Relaxed structures from a DFT study of the I2 stacking fault on (0001) in a random wurtzite Zn0.833Mg0.167O alloy

They can include metastable forms and reference structures, such as a clean host or a free molecule. Learned potentials proposed many of the starting structures, and made any amorphous part.

The alloy (Mg12O72Zn60), relaxed in r2SCAN:
144
Lattice="9.7194 -5.6115 0 0 11.223 0 0 1.8705 15.6273" pbc="T T T"
Zn 6.491 -1.872 0.296
Zn 1.612 0.928 0.308
Zn 4.87 0.928 0.301
Zn 8.097 0.947 0.3
Zn 0.002 3.733 0.305
Zn 3.252 3.741 0.312
Zn 6.47 3.748 0.316
Zn 9.701 3.749 0.312
Zn 8.1 6.55 0.311
Mg 1.613 6.569 0.296
Mg 4.868 6.556 0.299
Zn 3.24 9.35 0.306
O 6.485 -1.877 2.274
O 1.623 0.942 2.285
O 4.864 0.936 2.276
O 8.107 0.933 2.278
O 0.007 3.737 2.283
O 3.234 3.732 2.289
O 6.477 3.74 2.289
O 9.712 3.744 2.287
O 1.621 6.54 2.27
O 4.858 6.547 2.267
O 8.094 6.543 2.287
O 3.241 9.357 2.291
Zn 9.711 -3.747 2.91
Zn 4.877 -0.931 2.901
Zn 8.103 -0.943 2.899
Mg 3.251 1.864 2.89
Zn 6.487 1.863 2.902
Mg 1.622 4.676 2.891
Zn 4.851 4.679 2.905
Zn 8.093 4.675 2.924
Zn 0.008 7.484 2.911
Zn 3.239 7.478 2.914
Zn 6.47 7.478 2.914
Zn 1.609 10.296 2.907
O 4.863 -0.934 4.879
O 8.107 -0.926 4.878
O 0 1.872 4.893
O 3.241 1.863 4.86
O 6.479 1.873 4.879
O 1.623 4.684 4.858
O 4.849 4.677 4.883
O 8.094 4.678 4.901
O 0.015 7.477 4.887
O 3.231 7.486 4.89
O 6.474 7.489 4.887
O 1.631 10.28 4.884
Zn 6.488 -1.856 5.505
Zn 1.627 0.927 5.508
Zn 4.861 0.936 5.506
Zn 8.103 0.949 5.506
Zn 3.224 3.727 5.504
Zn 6.462 3.739 5.513
Zn 0.013 3.753 5.504
Mg 1.628 6.535 5.503
Zn 4.852 6.549 5.507
Zn 8.09 6.557 5.52
Zn 0.004 9.352 5.505
Mg 3.254 9.352 5.492
O 6.484 -1.865 7.483
O 1.611 0.932 7.486
O 4.857 0.929 7.483
O 8.104 0.949 7.485
O 0.002 3.745 7.481
O 3.23 3.734 7.48
O 6.478 3.742 7.487
O 1.631 6.547 7.471
O 4.861 6.544 7.487
O 8.107 6.547 7.493
O 3.247 9.346 7.464
O 0.001 9.354 7.484
Mg 9.718 -3.731 8.093
Zn 4.857 -0.944 8.116
Zn 8.106 -0.922 8.104
Zn 3.235 1.86 8.107
Zn 6.469 1.87 8.112
Zn 1.617 4.686 8.115
Zn 4.847 4.666 8.11
Mg 8.1 4.676 8.089
Zn 0.023 7.482 8.116
Zn 3.244 7.484 8.127
Zn 6.484 7.487 8.11
Zn 1.634 10.277 8.106
O 9.712 -3.746 10.068
O 4.857 -0.936 10.096
O 8.1 -0.929 10.09
O 3.233 1.866 10.091
O 6.487 1.88 10.095
O 1.616 4.667 10.096
O 4.863 4.678 10.095
O 8.084 4.664 10.066
O 0.001 7.485 10.099
O 3.247 7.477 10.107
O 6.479 7.475 10.096
O 1.617 10.279 10.093
Zn 8.099 -2.799 10.718
Zn 3.233 -0.004 10.722
Zn 6.475 0.009 10.714
Zn 1.606 2.792 10.725
Zn 4.852 2.802 10.713
Mg 8.108 2.808 10.721
Zn 0.004 5.614 10.721
Zn 3.234 5.595 10.727
Mg 6.484 5.606 10.719
Zn 9.704 5.601 10.709
Zn 1.626 8.408 10.737
Zn 4.87 8.422 10.737
O 8.099 -2.819 12.701
O 3.242 0.001 12.704
O 6.482 0.008 12.699
O 9.717 0.003 12.706
O 1.612 2.798 12.705
O 4.858 2.812 12.702
O 8.098 2.814 12.689
O 3.241 5.606 12.712
O 6.48 5.631 12.689
O 9.707 5.615 12.695
O 1.624 8.413 12.725
O 4.865 8.401 12.725
Zn 6.49 -1.859 13.322
Zn 9.709 -1.869 13.322
Zn 1.615 0.922 13.326
Zn 4.861 0.941 13.327
Zn 8.099 0.95 13.332
Zn 3.228 3.733 13.333
Zn 9.716 3.747 13.332
Zn 6.481 3.76 13.322
Zn 1.62 6.531 13.347
Mg 4.856 6.527 13.341
Mg 8.099 6.542 13.337
Zn 3.252 9.36 13.341
O 6.482 -1.871 15.304
O 1.614 0.929 15.307
O 4.863 0.93 15.304
O 8.106 0.943 15.306
O -0.001 3.738 15.301
O 3.239 3.736 15.316
O 6.478 3.75 15.3
O 9.717 3.75 15.307
O 1.623 6.561 15.329
O 4.86 6.562 15.303
O 8.09 6.552 15.299
O 3.243 9.348 15.32

The alloy (Mg12O72Zn60), relaxed in r2SCAN:
144
Lattice="9.7194 -5.6115 0 0 11.223 0 1.6199 -0.9353 15.6268" pbc="T T T"
Zn 8.1 -4.673 0.312
Zn 6.492 -1.873 0.297
Zn 9.722 -1.879 0.305
Zn 1.613 0.928 0.308
Zn 4.87 0.928 0.301
Zn 8.097 0.946 0.3
Zn 3.252 3.741 0.312
Zn 6.47 3.748 0.315
Zn 9.701 3.748 0.311
Mg 1.613 6.568 0.296
Mg 4.868 6.556 0.3
Zn 3.241 9.349 0.307
O 3.24 -1.866 2.292
O 6.485 -1.877 2.275
O 9.727 -1.874 2.283
O 1.623 0.943 2.285
O 4.864 0.936 2.276
O 8.107 0.933 2.278
O 3.234 3.732 2.289
O 6.477 3.74 2.288
O 9.711 3.744 2.286
O 1.62 6.54 2.27
O 4.857 6.547 2.267
O 8.093 6.543 2.288
Zn 9.711 -3.745 2.91
Zn 1.608 -0.927 2.906
Zn 4.877 -0.931 2.901
Zn 8.104 -0.943 2.9
Mg 3.251 1.865 2.89
Zn 6.487 1.863 2.902
Zn 9.727 1.873 2.911
Mg 1.622 4.675 2.892
Zn 4.85 4.679 2.905
Zn 8.092 4.675 2.923
Zn 3.238 7.478 2.915
Zn 6.47 7.478 2.915
O 6.473 -3.734 4.887
O 9.72 -3.737 4.894
O 4.862 -0.935 4.879
O 8.106 -0.926 4.879
O 3.242 1.864 4.86
O 6.479 1.873 4.879
O 9.732 1.867 4.887
O 1.624 4.684 4.859
O 4.849 4.676 4.883
O 8.092 4.679 4.9
O 3.23 7.485 4.89
O 1.629 10.281 4.884
Zn 8.091 -4.665 5.518
Mg 3.252 -1.871 5.491
Zn 6.488 -1.856 5.505
Zn 9.733 -1.856 5.508
Zn 1.627 0.929 5.507
Zn 4.861 0.936 5.505
Zn 8.102 0.949 5.507
Zn 3.225 3.728 5.506
Zn 6.462 3.738 5.514
Zn 9.721 3.741 5.506
Mg 1.625 6.535 5.504
Zn 4.85 6.548 5.505
O 8.109 -4.672 7.491
O 6.481 -1.869 7.483
O 9.724 -1.86 7.485
O 1.612 0.936 7.484
O 4.857 0.927 7.481
O 8.101 0.946 7.485
O 3.236 3.735 7.483
O 6.478 3.74 7.488
O 9.712 3.748 7.486
O 1.624 6.548 7.471
O 4.858 6.542 7.487
O 3.242 9.346 7.463
Mg 9.721 -3.726 8.091
Zn 4.854 -0.945 8.113
Zn 8.099 -0.925 8.108
Zn 3.237 1.86 8.107
Zn 6.468 1.868 8.113
Zn 9.735 1.879 8.118
Zn 1.626 4.686 8.121
Zn 4.855 4.668 8.116
Mg 8.09 4.685 8.093
Zn 3.239 7.483 8.12
Zn 6.483 7.479 8.104
Zn 1.629 10.281 8.103
O 9.72 -3.735 10.067
O 4.854 -0.942 10.093
O 8.109 -0.927 10.092
O 3.236 1.861 10.091
O 6.485 1.871 10.096
O 9.709 1.862 10.1
O 1.622 4.677 10.101
O 4.868 4.669 10.102
O 8.098 4.665 10.069
O 3.24 7.472 10.1
O 6.482 7.479 10.092
O 1.612 10.284 10.089
Zn 9.705 -5.6 10.715
Zn 8.101 -2.801 10.714
Zn 3.232 -0.01 10.723
Zn 6.475 -0.005 10.712
Mg 9.729 -0.002 10.72
Zn 1.619 2.801 10.721
Zn 4.852 2.79 10.725
Mg 8.101 2.808 10.721
Zn 3.25 5.598 10.736
Zn 6.495 5.612 10.732
Zn 1.617 8.409 10.717
Zn 4.861 8.41 10.723
O 4.864 -2.805 12.704
O 8.104 -2.798 12.697
O 3.233 -0.008 12.705
O 6.479 0.006 12.702
O 9.718 0.007 12.689
O 1.616 2.807 12.704
O 4.861 2.8 12.711
O 8.1 2.826 12.691
O 3.244 5.606 12.724
O 6.486 5.595 12.72
O 9.716 5.599 12.697
O 1.61 8.421 12.704
Zn 8.109 -4.665 13.322
Zn 6.483 -1.864 13.327
Zn 9.72 -1.856 13.333
Zn 1.609 0.935 13.32
Zn 4.849 0.927 13.333
Zn 8.102 0.954 13.321
Zn 3.239 3.724 13.345
Mg 6.475 3.722 13.34
Mg 9.719 3.738 13.338
Zn 1.617 6.552 13.332
Zn 4.872 6.553 13.339
Zn 3.238 9.34 13.328
O 8.102 -4.677 15.303
O 6.483 -1.876 15.304
O 9.726 -1.864 15.306
O 1.619 0.932 15.3
O 4.86 0.931 15.315
O 8.098 0.944 15.299
O 9.71 3.747 15.3
O 3.242 3.755 15.328
O 6.479 3.756 15.302
O 4.864 6.541 15.319
O 1.618 6.555 15.308
O 3.236 9.347 15.309

The alloy (Mg12O72Zn60), relaxed in r2SCAN:
144
Lattice="9.7194 -5.6115 0 0 11.223 0 -1.6199 -0.9353 15.6259" pbc="T T T"
Zn 8.1 -4.673 0.311
Zn 3.24 -1.872 0.308
Zn 6.492 -1.873 0.297
Zn 1.612 0.929 0.31
Zn 4.87 0.928 0.301
Zn 8.096 0.946 0.3
Zn 0.002 3.733 0.306
Zn 3.252 3.741 0.312
Zn 6.47 3.747 0.315
Mg 1.612 6.569 0.297
Mg 4.868 6.556 0.3
Zn -0.019 9.36 0.311
O 8.094 -4.681 2.288
O 3.241 -1.865 2.292
O 6.485 -1.877 2.275
O 1.623 0.943 2.286
O 4.864 0.936 2.276
O 8.107 0.932 2.278
O 0.007 3.736 2.283
O 3.234 3.731 2.288
O 6.476 3.74 2.288
O 1.62 6.539 2.27
O 4.858 6.547 2.268
O -0.009 9.355 2.286
Zn 6.471 -3.745 2.915
Zn 1.607 -0.927 2.906
Zn 4.878 -0.931 2.902
Zn 8.104 -0.943 2.9
Zn -0.008 1.865 2.911
Mg 3.251 1.865 2.891
Zn 6.487 1.862 2.902
Mg 1.623 4.675 2.892
Zn 4.85 4.679 2.905
Zn 8.092 4.674 2.923
Zn 0.007 7.484 2.912
Zn 3.238 7.478 2.914
O 6.475 -3.734 4.888
O 1.628 -0.944 4.884
O 4.863 -0.934 4.88
O 8.108 -0.928 4.879
O 0 1.871 4.894
O 3.242 1.864 4.861
O 6.479 1.872 4.879
O 1.624 4.683 4.859
O 4.847 4.676 4.883
O 8.092 4.677 4.901
O 0.013 7.477 4.888
O 3.228 7.486 4.89
Zn 8.09 -4.668 5.52
Mg 3.253 -1.87 5.489
Zn 6.489 -1.855 5.508
Zn 1.627 0.928 5.506
Zn 4.861 0.936 5.51
Zn 8.101 0.946 5.505
Zn 3.224 3.727 5.509
Zn 6.46 3.738 5.513
Zn 0.015 3.752 5.507
Mg 1.625 6.533 5.505
Zn 4.851 6.55 5.502
Zn 0.002 9.351 5.507
O 8.108 -4.681 7.494
O 3.243 -1.875 7.46
O 6.486 -1.864 7.486
O 1.612 0.932 7.483
O 4.858 0.931 7.485
O 8.102 0.941 7.484
O 0.009 3.742 7.484
O 3.233 3.736 7.485
O 6.473 3.741 7.487
O 1.625 6.546 7.472
O 4.859 6.55 7.483
O -0.006 9.353 7.487
Zn 6.486 -3.741 8.102
Zn 1.629 -0.945 8.102
Zn 4.852 -0.944 8.116
Zn 8.115 -0.929 8.111
Mg 0 1.877 8.092
Zn 3.232 1.859 8.112
Zn 6.478 1.872 8.116
Zn 1.62 4.687 8.127
Zn 4.85 4.679 8.112
Mg 8.09 4.671 8.093
Zn 0.013 7.481 8.114
Zn 3.237 7.485 8.118
O 6.481 -3.735 10.09
O 1.614 -0.939 10.088
O 4.867 -0.926 10.095
O 8.103 -0.934 10.096
O -0.002 1.862 10.068
O 3.243 1.872 10.095
O 6.47 1.862 10.099
O 1.628 4.669 10.108
O 4.858 4.672 10.095
O 8.093 4.672 10.069
O 0 7.473 10.098
O 3.238 7.483 10.097
Zn 4.858 -2.798 10.714
Zn 8.112 -2.807 10.718
Zn -0.013 -0.004 10.721
Zn 3.232 -0.004 10.712
Mg 6.491 -0.003 10.716
Zn 1.607 2.785 10.727
Mg 4.86 2.806 10.715
Zn 8.096 2.803 10.715
Zn 0.007 5.601 10.736
Zn 3.248 5.619 10.737
Zn 6.479 5.619 10.717
Zn 1.615 8.417 10.723
O 4.864 -2.798 12.699
O 8.099 -2.804 12.702
O -0.007 -0.006 12.701
O 3.239 0.006 12.701
O 6.479 0.007 12.685
O 1.62 2.8 12.71
O 4.86 2.826 12.687
O 8.09 2.811 12.7
O 0.004 5.608 12.724
O 3.245 5.597 12.725
O 6.479 5.598 12.7
O 1.623 8.42 12.704
Zn 8.089 -4.675 13.321
Zn 3.243 -1.864 13.328
Zn 6.482 -1.857 13.331
Zn 1.609 0.927 13.333
Zn 8.096 0.942 13.33
Zn 4.863 0.954 13.318
Zn 0 3.726 13.346
Mg 3.236 3.722 13.338
Mg 6.478 3.736 13.336
Zn 1.631 6.556 13.341
Zn 4.871 6.558 13.322
Zn -0.003 9.343 13.328
O 8.099 -4.679 15.3
O 3.243 -1.876 15.304
O 6.487 -1.864 15.304
O 1.62 0.93 15.314
O 4.858 0.943 15.297
O 8.097 0.944 15.306
O 6.47 3.746 15.298
O 0.003 3.755 15.328
O 3.239 3.756 15.301
O 1.623 6.542 15.32
O 4.862 6.546 15.303
O -0.005 9.347 15.308

The alloy (Mg12O72Zn60), relaxed in r2SCAN:
144
Lattice="9.7194 -5.6115 0 0 11.223 0 1.6199 0.9353 15.6257" pbc="T T T"
Zn 6.492 -1.877 0.294
Zn 9.722 -1.876 0.303
Zn 1.615 0.932 0.309
Zn 4.871 0.927 0.303
Zn 8.097 0.946 0.297
Zn 3.252 3.747 0.31
Zn 6.469 3.747 0.308
Zn 9.7 3.748 0.307
Zn 8.099 6.548 0.308
Mg 1.611 6.572 0.313
Mg 4.864 6.556 0.318
Zn 3.24 9.348 0.304
O 6.486 -1.879 2.273
O 9.726 -1.874 2.282
O 1.625 0.944 2.285
O 4.866 0.936 2.278
O 8.106 0.933 2.276
O 3.235 3.733 2.288
O 6.477 3.739 2.283
O 9.71 3.744 2.284
O 1.619 6.541 2.281
O 4.857 6.546 2.28
O 8.094 6.541 2.285
O 3.241 9.357 2.289
Zn 9.711 -3.746 2.907
Zn 4.878 -0.932 2.899
Zn 8.103 -0.942 2.9
Mg 3.252 1.866 2.89
Zn 6.489 1.864 2.905
Zn 9.722 1.875 2.915
Mg 1.622 4.674 2.893
Zn 4.853 4.675 2.91
Zn 8.091 4.674 2.923
Zn 3.238 7.481 2.92
Zn 6.474 7.478 2.916
Zn 1.608 10.296 2.903
O 9.72 -3.74 4.89
O 4.864 -0.934 4.877
O 8.107 -0.926 4.879
O 3.243 1.864 4.859
O 6.481 1.874 4.883
O 9.73 1.867 4.891
O 1.623 4.682 4.86
O 4.851 4.673 4.887
O 8.091 4.676 4.902
O 3.23 7.487 4.893
O 6.476 7.488 4.888
O 1.63 10.281 4.881
Zn 6.488 -1.857 5.505
Zn 9.732 -1.86 5.505
Zn 1.628 0.929 5.506
Zn 4.861 0.936 5.505
Zn 8.101 0.946 5.515
Zn 3.223 3.727 5.507
Zn 6.463 3.738 5.525
Zn 9.723 3.742 5.505
Mg 1.625 6.535 5.501
Zn 4.852 6.549 5.502
Zn 8.092 6.555 5.52
Mg 3.253 9.355 5.49
O 6.481 -1.873 7.482
O 9.725 -1.871 7.481
O 1.615 0.937 7.484
O 4.857 0.927 7.481
O 8.103 0.94 7.496
O 3.229 3.737 7.483
O 6.477 3.743 7.503
O 9.721 3.748 7.485
O 1.627 6.549 7.468
O 4.857 6.547 7.482
O 8.112 6.544 7.494
O 3.247 9.351 7.46
Mg 9.722 -3.733 8.095
Zn 4.858 -0.945 8.115
Zn 8.105 -0.94 8.105
Zn 3.239 1.863 8.108
Zn 6.467 1.865 8.116
Zn 9.741 1.878 8.111
Zn 1.615 4.69 8.116
Zn 4.842 4.676 8.111
Mg 8.101 4.678 8.095
Zn 3.239 7.489 8.114
Zn 6.484 7.474 8.103
Zn 1.637 10.283 8.103
O 9.722 -3.749 10.065
O 4.861 -0.939 10.089
O 8.1 -0.945 10.083
O 3.244 1.876 10.086
O 6.489 1.868 10.092
O 9.712 1.865 10.087
O 1.613 4.678 10.091
O 4.858 4.678 10.089
O 8.087 4.667 10.064
O 3.235 7.489 10.086
O 6.478 7.469 10.084
O 1.62 10.291 10.082
Zn 6.483 -1.886 10.709
Zn 9.714 -1.889 10.712
Zn 1.625 0.942 10.715
Zn 4.866 0.936 10.709
Mg 8.099 0.918 10.691
Mg 6.472 3.735 10.696
Zn 9.714 3.743 10.702
Zn 3.237 3.751 10.716
Zn 4.846 6.55 10.719
Zn 8.108 6.535 10.717
Zn 1.617 6.554 10.716
Zn 3.237 9.358 10.72
O 6.48 -1.876 12.694
O 9.722 -1.874 12.694
O 1.617 0.934 12.695
O 4.865 0.936 12.696
O 8.1 0.931 12.667
O 3.249 3.746 12.702
O 6.478 3.753 12.671
O 9.711 3.754 12.688
O 1.619 6.548 12.699
O 4.861 6.547 12.703
O 8.096 6.529 12.699
O 3.233 9.356 12.7
Zn 8.104 -2.818 13.314
Zn 3.243 0.009 13.323
Zn 6.488 -0.004 13.322
Zn 9.713 0 13.321
Zn 1.631 2.806 13.317
Zn 4.876 2.807 13.328
Zn 8.09 2.798 13.307
Zn 3.238 5.616 13.338
Mg 6.473 5.606 13.326
Mg 9.723 5.617 13.319
Zn 1.6 8.423 13.319
Zn 4.852 8.422 13.332
O 8.095 -2.812 15.302
O 3.236 -0.003 15.308
O 6.483 -0.006 15.303
O 9.724 0.005 15.301
O 1.619 2.804 15.302
O 4.863 2.805 15.314
O 8.097 2.812 15.292
O 3.242 5.633 15.328
O 6.479 5.632 15.295
O 9.71 5.616 15.289
O 1.619 8.425 15.303
O 4.862 8.408 15.318

The alloy (Mg12O72Zn60), relaxed in r2SCAN:
144
Lattice="9.7194 -5.6115 0 0 11.223 0 -1.6199 0.9353 15.6261" pbc="T T T"
Zn 8.098 -4.674 0.31
Zn 6.493 -1.876 0.293
Zn 1.614 0.93 0.309
Zn 4.873 0.929 0.302
Zn 8.097 0.945 0.298
Zn 0.003 3.733 0.304
Zn 3.252 3.747 0.308
Zn 6.467 3.749 0.309
Mg 1.61 6.573 0.313
Mg 4.864 6.557 0.316
Zn 3.24 9.348 0.304
Zn -0.02 9.358 0.308
O 3.241 -1.866 2.29
O 6.486 -1.878 2.273
O 1.624 0.943 2.285
O 4.866 0.937 2.277
O 8.106 0.933 2.277
O 0.007 3.737 2.282
O 3.234 3.734 2.286
O 6.476 3.74 2.284
O 1.618 6.541 2.281
O 4.857 6.546 2.279
O 8.093 6.541 2.286
O -0.01 9.354 2.284
Zn 1.607 -0.927 2.903
Zn 4.878 -0.931 2.899
Zn 8.103 -0.943 2.9
Zn -0.008 1.865 2.908
Mg 3.252 1.866 2.888
Zn 6.488 1.864 2.904
Mg 1.622 4.674 2.893
Zn 4.851 4.675 2.91
Zn 8.091 4.674 2.924
Zn 0.003 7.486 2.916
Zn 3.237 7.481 2.919
Zn 6.473 7.479 2.916
O 6.476 -3.735 4.888
O 4.864 -0.935 4.877
O 8.107 -0.926 4.879
O 0 1.872 4.891
O 3.243 1.864 4.859
O 6.482 1.874 4.883
O 1.623 4.683 4.859
O 4.85 4.673 4.888
O 8.091 4.677 4.902
O 0.011 7.478 4.891
O 3.23 7.487 4.892
O 1.63 10.281 4.881
Zn 8.093 -4.667 5.52
Mg 3.253 -1.869 5.49
Zn 6.488 -1.857 5.505
Zn 1.628 0.929 5.505
Zn 4.862 0.936 5.504
Zn 8.101 0.947 5.515
Zn 3.223 3.726 5.507
Zn 6.463 3.738 5.525
Zn 0.014 3.752 5.505
Mg 1.625 6.535 5.502
Zn 4.851 6.549 5.503
Zn 0.004 9.354 5.505
O 8.113 -4.678 7.494
O 3.247 -1.873 7.46
O 6.483 -1.872 7.483
O 1.614 0.936 7.482
O 4.857 0.927 7.48
O 8.103 0.941 7.496
O 0.006 3.743 7.481
O 3.227 3.737 7.483
O 6.477 3.743 7.503
O 1.627 6.55 7.468
O 4.857 6.546 7.482
O 0.001 9.36 7.484
Zn 1.637 -0.94 8.102
Zn 4.858 -0.946 8.113
Zn 8.106 -0.938 8.107
Mg 0.004 1.881 8.094
Zn 3.238 1.862 8.105
Zn 6.467 1.864 8.116
Zn 1.615 4.692 8.118
Zn 4.841 4.676 8.11
Mg 8.102 4.678 8.093
Zn 0.021 7.491 8.111
Zn 3.239 7.487 8.116
Zn 6.485 7.475 8.102
O 1.621 -0.934 10.082
O 4.862 -0.942 10.087
O 8.103 -0.941 10.086
O 0.006 1.869 10.065
O 3.241 1.869 10.084
O 6.488 1.868 10.092
O 1.614 4.683 10.093
O 4.856 4.675 10.087
O 8.087 4.668 10.063
O -0.01 7.482 10.087
O 3.235 7.484 10.089
O 6.483 7.468 10.083
Zn 8.118 -4.688 10.709
Zn 3.238 -1.869 10.719
Zn 6.486 -1.886 10.704
Zn 1.619 0.937 10.715
Zn 4.865 0.933 10.705
Mg 8.099 0.922 10.697
Zn -0.002 3.728 10.719
Zn 3.233 3.74 10.712
Mg 6.472 3.736 10.694
Zn 4.853 6.548 10.719
Zn 1.608 6.561 10.723
Zn -0.006 9.361 10.705
O 6.484 -1.873 12.69
O 1.622 0.934 12.697
O 4.862 0.932 12.692
O 8.1 0.937 12.673
O 0.007 3.745 12.703
O 3.239 3.746 12.696
O 6.474 3.76 12.668
O 1.618 6.548 12.705
O 4.856 6.531 12.702
O 8.097 6.542 12.692
O 3.238 9.348 12.699
O -0.01 9.354 12.691
Zn 8.108 -2.81 13.316
Zn 0 0.002 13.323
Zn 3.244 -0.003 13.323
Zn 6.488 -0.001 13.321
Zn 1.628 2.802 13.33
Zn 4.867 2.807 13.309
Zn 8.075 2.807 13.318
Zn -0.009 5.619 13.34
Mg 3.23 5.61 13.321
Mg 6.483 5.616 13.326
Zn 1.608 8.424 13.333
Zn 4.867 8.408 13.315
O 8.099 -2.81 15.301
O 3.243 -0.005 15.305
O 6.487 0.005 15.301
O 1.622 2.804 15.317
O 4.86 2.814 15.295
O 8.098 2.812 15.3
O 0.001 5.633 15.327
O 3.239 5.633 15.292
O 6.47 5.616 15.293
O 1.62 8.409 15.318
O 4.856 8.411 15.303
O -0.005 11.219 15.309

The alloy (Mg12O72Zn60), relaxed in r2SCAN:
144
Lattice="9.7194 -5.6115 0 0 11.223 0 0 -1.8705 15.6266" pbc="T T T"
Zn 8.098 -4.675 0.309
Zn 3.239 -1.875 0.303
Zn 6.492 -1.878 0.292
Zn 1.614 0.93 0.309
Zn 4.873 0.927 0.3
Zn 8.097 0.943 0.297
Zn 0.003 3.734 0.303
Zn 3.253 3.747 0.309
Zn 6.467 3.746 0.311
Zn 9.699 3.747 0.309
Mg 1.61 6.572 0.312
Mg 4.864 6.556 0.318
O 8.094 -4.682 2.286
O 3.241 -1.866 2.289
O 6.486 -1.879 2.272
O 1.624 0.943 2.285
O 4.866 0.936 2.276
O 8.106 0.932 2.276
O 0.007 3.737 2.282
O 3.235 3.733 2.287
O 6.476 3.739 2.285
O 9.71 3.743 2.285
O 1.618 6.541 2.281
O 4.857 6.546 2.28
Zn 6.474 -3.745 2.917
Zn 9.711 -3.747 2.907
Zn 1.608 -0.927 2.903
Zn 4.878 -0.932 2.898
Zn 8.103 -0.943 2.899
Mg 3.252 1.865 2.888
Zn 6.489 1.863 2.905
Mg 1.622 4.674 2.892
Zn 4.852 4.675 2.91
Zn 8.091 4.674 2.924
Zn 0.002 7.485 2.916
Zn 3.237 7.481 2.919
O 6.476 -3.735 4.889
O 1.63 -0.941 4.882
O 4.864 -0.933 4.876
O 8.107 -0.925 4.879
O 0.001 1.871 4.891
O 3.243 1.864 4.858
O 6.481 1.874 4.883
O 1.623 4.683 4.859
O 4.85 4.673 4.888
O 8.091 4.677 4.902
O 0.01 7.478 4.892
O 3.23 7.488 4.893
Zn 8.093 -4.667 5.52
Mg 3.254 -1.867 5.49
Zn 6.488 -1.856 5.503
Zn 1.629 0.929 5.506
Zn 4.861 0.936 5.505
Zn 8.101 0.947 5.516
Zn 3.223 3.726 5.506
Zn 6.463 3.738 5.525
Zn 0.013 3.752 5.503
Mg 1.625 6.535 5.502
Zn 4.851 6.549 5.502
Zn 0.005 9.354 5.505
O 8.113 -4.678 7.494
O 3.247 -1.872 7.46
O 6.482 -1.872 7.481
O 1.616 0.938 7.483
O 4.857 0.93 7.482
O 8.102 0.942 7.498
O 0.005 3.742 7.479
O 3.226 3.737 7.481
O 6.477 3.744 7.502
O 4.857 6.547 7.482
O 1.626 6.55 7.468
O 0.004 9.361 7.485
Zn 6.485 -3.748 8.099
Zn 1.638 -0.938 8.103
Zn 4.859 -0.943 8.113
Zn 8.105 -0.939 8.103
Mg 0.004 1.881 8.095
Zn 3.239 1.864 8.111
Zn 6.466 1.868 8.12
Zn 1.614 4.691 8.115
Zn 4.84 4.675 8.109
Mg 8.103 4.677 8.092
Zn 0.021 7.492 8.113
Zn 3.239 7.489 8.115
O 6.481 -3.755 10.081
O 1.626 -0.929 10.083
O 4.864 -0.939 10.087
O 8.1 -0.945 10.081
O 0.005 1.866 10.065
O 3.243 1.876 10.089
O 6.487 1.877 10.096
O 9.71 1.871 10.089
O 1.608 4.682 10.09
O 4.851 4.675 10.086
O 8.092 4.667 10.062
O 3.236 7.488 10.088
Zn 8.113 -4.69 10.705
Zn 3.241 -1.865 10.719
Zn 6.485 -1.888 10.704
Zn 9.714 -1.887 10.717
Zn 1.622 0.942 10.72
Zn 4.866 0.934 10.711
Mg 8.097 0.918 10.689
Zn 3.225 3.754 10.721
Mg 6.472 3.752 10.699
Zn 4.851 6.544 10.71
Zn 1.614 6.557 10.716
Zn 0.003 9.364 10.706
O 8.102 -4.683 12.688
O 3.242 -1.873 12.7
O 6.481 -1.876 12.69
O 1.627 0.939 12.703
O 4.86 0.941 12.697
O 8.094 0.953 12.665
O -0.001 3.741 12.699
O 3.242 3.74 12.704
O 6.476 3.719 12.674
O 9.712 3.737 12.693
O 1.613 6.548 12.699
O 4.86 6.538 12.695
Zn 4.863 -2.814 13.321
Zn 8.099 -2.814 13.319
Zn 0.009 -0.004 13.317
Zn 3.25 -0.004 13.329
Zn 6.487 -0.002 13.307
Zn 9.694 0.008 13.32
Zn 1.619 2.81 13.34
Mg 4.857 2.804 13.326
Mg 8.096 2.81 13.328
Zn 3.231 5.617 13.333
Zn 6.486 5.588 13.313
Zn 1.616 8.423 13.323
O 9.718 -5.615 15.301
O 4.863 -2.812 15.304
O 8.105 -2.803 15.301
O 3.242 -0.001 15.317
O 6.48 0.007 15.294
O 9.718 0.007 15.302
O 1.622 2.827 15.329
O 4.86 2.827 15.295
O 8.089 2.81 15.294
O 3.241 5.602 15.319
O 6.476 5.604 15.299
O 1.614 8.413 15.309
